Relaxed crystal structures

Ba2As (P-3m1), relaxed in r2SCAN+rVV10:
{"group": "P-3m1", "cell": {"a": 4.718, "c": 8.203}, "sites": [["As", "1a", 0, 0, 0], ["Ba", "2d", "1/3", "2/3", 0.2126]]}

Ba2Pt (P-3m1), relaxed in r2SCAN+rVV10:
{"group": "P-3m1", "cell": {"a": 4.537, "c": 7.51}, "sites": [["Pt", "1a", 0, 0, 0], ["Ba", "2d", "1/3", "2/3", 0.2238]]}

Ba2Pd (P-3m1), relaxed in r2SCAN+rVV10:
{"group": "P-3m1", "cell": {"a": 4.557, "c": 7.519}, "sites": [["Pd", "1a", 0, 0, 0], ["Ba", "2d", "1/3", "2/3", 0.2292]]}

Ra2As (P-3m1), relaxed in r2SCAN+rVV10:
{"group": "P-3m1", "cell": {"a": 4.851, "c": 8.41}, "sites": [["As", "1a", 0, 0, 0], ["Ra", "2d", "1/3", "2/3", 0.2145]]}

Ra2Pt (P-3m1), relaxed in r2SCAN+rVV10:
{"group": "P-3m1", "cell": {"a": 4.648, "c": 7.626}, "sites": [["Pt", "1a", 0, 0, 0], ["Ra", "2d", "1/3", "2/3", 0.2259]]}

Ba2Pt (Pnma), relaxed in r2SCAN+rVV10:
{"group": "Pnma", "cell": {"a": 8.06, "b": 5.116, "c": 10.212}, "sites": [["Pt", "4c", 0.2407, 0.25, 0.0824], ["Ba", "4c", 0.636, 0.25, 0.0901], ["Ba", "4c", 0.4932, 0.25, 0.6566]]}
